Relaxed structures: Rh8Pt3

One point defect at a time was put into Rh8Pt3: Rh vacancy (site 1 of 4); Rh vacancy (site 2 of 4). The perfect cell has 33 atoms. Its lattice was held, and the atoms relaxed.

A neutral Rh vacancy (site 1 of 4) in Rh8Pt3 (C2/m), 33-atom cell, relaxed in r2SCAN:
32
Lattice="4.2938 5.7559 0.0011 -4.2938 5.7559 -0.0011 -2.5718 0 9.4367" pbc="T T T"
Pt 0.007 3.835 0.012
Pt 0.007 7.677 0.012
Pt -4.258 5.756 0.074
Rh -2.582 3.863 0.886
Rh 1.751 5.756 0.867
Rh -2.582 7.649 0.886
Rh -0.838 1.911 1.73
Rh -0.869 5.756 1.71
Rh -0.838 9.6 1.73
Rh 0.855 3.824 2.578
Rh 0.855 7.688 2.578
Pt -1.754 3.881 3.392
Pt 2.624 5.756 3.395
Pt -1.754 7.631 3.392
Rh 0.024 1.902 4.271
Rh -0.008 5.756 4.287
Rh 0.024 9.61 4.271
Rh -2.594 1.92 5.123
Rh -2.615 5.756 5.1
Rh -2.594 9.592 5.123
Pt -0.874 3.842 6.01
Pt -5.144 5.756 5.999
Pt -0.874 7.67 6.01
Rh -3.433 3.832 6.874
Rh 0.861 5.756 6.867
Rh -3.433 7.68 6.874
Rh -1.714 1.913 7.727
Rh -1.706 5.756 7.735
Rh -1.714 9.599 7.727
Rh 0.019 3.847 8.578
Rh -4.302 5.756 8.582
Rh 0.019 7.665 8.578

A neutral Rh vacancy (site 1 of 4) in Rh8Pt3 (C2/m), 33-atom cell, relaxed in PBEsol:
32
Lattice="4.2693 5.7248 0.0007 -4.2693 5.7248 -0.0007 -2.5579 0 9.3868" pbc="T T T"
Pt 0.006 3.814 0.01
Pt 0.006 7.635 0.01
Pt -4.237 5.725 0.072
Rh -2.566 3.837 0.879
Rh 1.735 5.725 0.86
Rh -2.566 7.612 0.879
Rh -0.835 1.902 1.72
Rh -0.864 5.725 1.702
Rh -0.835 9.547 1.72
Rh 0.851 3.805 2.564
Rh 0.851 7.645 2.564
Pt -1.743 3.857 3.376
Pt 2.606 5.725 3.378
Pt -1.743 7.592 3.376
Rh 0.02 1.894 4.249
Rh 0.02 9.555 4.249
Rh -0.006 5.725 4.264
Rh -2.577 1.909 5.1
Rh -2.597 5.725 5.077
Rh -2.577 9.54 5.1
Pt -0.866 3.819 5.978
Pt -5.116 5.725 5.969
Pt -0.866 7.63 5.978
Rh -3.414 3.813 6.835
Rh 0.856 5.725 6.833
Rh -3.414 7.637 6.835
Rh -1.705 1.902 7.687
Rh -1.699 5.725 7.688
Rh -1.705 9.547 7.687
Rh 0.016 3.823 8.535
Rh -4.276 5.725 8.538
Rh 0.016 7.626 8.535

A neutral Rh vacancy (site 2 of 4) in Rh8Pt3 (C2/m), 33-atom cell, relaxed in r2SCAN:
32
Lattice="4.2938 5.7559 0.0011 -4.2938 5.7559 -0.0011 -2.5718 0 9.4367" pbc="T T T"
Rh -2.564 3.86 0.841
Rh -2.564 7.652 0.841
Rh 1.688 5.756 0.852
Rh -0.862 1.916 1.686
Rh -0.891 5.756 1.665
Rh -0.862 9.596 1.686
Rh 0.843 3.84 2.558
Rh -3.426 5.756 2.551
Rh 0.843 7.672 2.558
Pt -1.716 3.833 3.423
Pt 2.577 5.756 3.413
Pt -1.716 7.678 3.423
Rh 0.015 1.911 4.291
Rh 0.023 5.756 4.29
Rh 0.015 9.601 4.291
Rh -2.571 1.906 5.148
Rh -2.571 9.606 5.148
Rh -2.599 5.756 5.161
Pt -0.851 3.833 6.031
Pt -0.851 7.679 6.031
Pt -5.117 5.756 6.102
Rh -3.438 3.864 6.891
Rh 0.895 5.756 6.867
Rh -3.438 7.648 6.891
Rh -1.726 5.756 7.738
Rh -1.693 1.91 7.756
Rh -1.693 9.601 7.756
Rh -0.001 3.823 8.578
Rh -0.001 7.688 8.578
Pt -2.608 3.873 9.413
Pt -6.827 5.756 9.414
Pt -2.608 7.639 9.413

A neutral Rh vacancy (site 2 of 4) in Rh8Pt3 (C2/m), 33-atom cell, relaxed in PBEsol:
32
Lattice="4.2693 5.7248 0.0007 -4.2693 5.7248 -0.0007 -2.5579 0 9.3868" pbc="T T T"
Rh -2.552 3.836 0.837
Rh 1.682 5.725 0.848
Rh -2.552 7.614 0.837
Rh -0.856 1.906 1.68
Rh -0.883 5.725 1.66
Rh -0.856 9.544 1.68
Rh 0.841 3.817 2.545
Rh -3.409 5.725 2.54
Rh 0.841 7.632 2.545
Pt -1.707 3.813 3.403
Pt 2.562 5.725 3.399
Pt -1.707 7.636 3.403
Rh 0.014 1.901 4.269
Rh 0.02 5.725 4.263
Rh 0.014 9.549 4.269
Rh -2.558 1.899 5.123
Rh -2.581 5.725 5.133
Rh -2.558 9.551 5.123
Pt -0.847 3.813 5.997
Pt -0.847 7.637 5.997
Pt -5.09 5.725 6.067
Rh 0.883 5.725 6.83
Rh -3.417 3.838 6.853
Rh -3.417 7.611 6.853
Rh -1.686 1.901 7.711
Rh -1.717 5.725 7.695
Rh -1.686 9.548 7.711
Rh 0 3.805 8.534
Rh 0 7.645 8.534
Pt -2.592 3.851 9.365
Pt -6.789 5.725 9.366
Pt -2.592 7.599 9.365
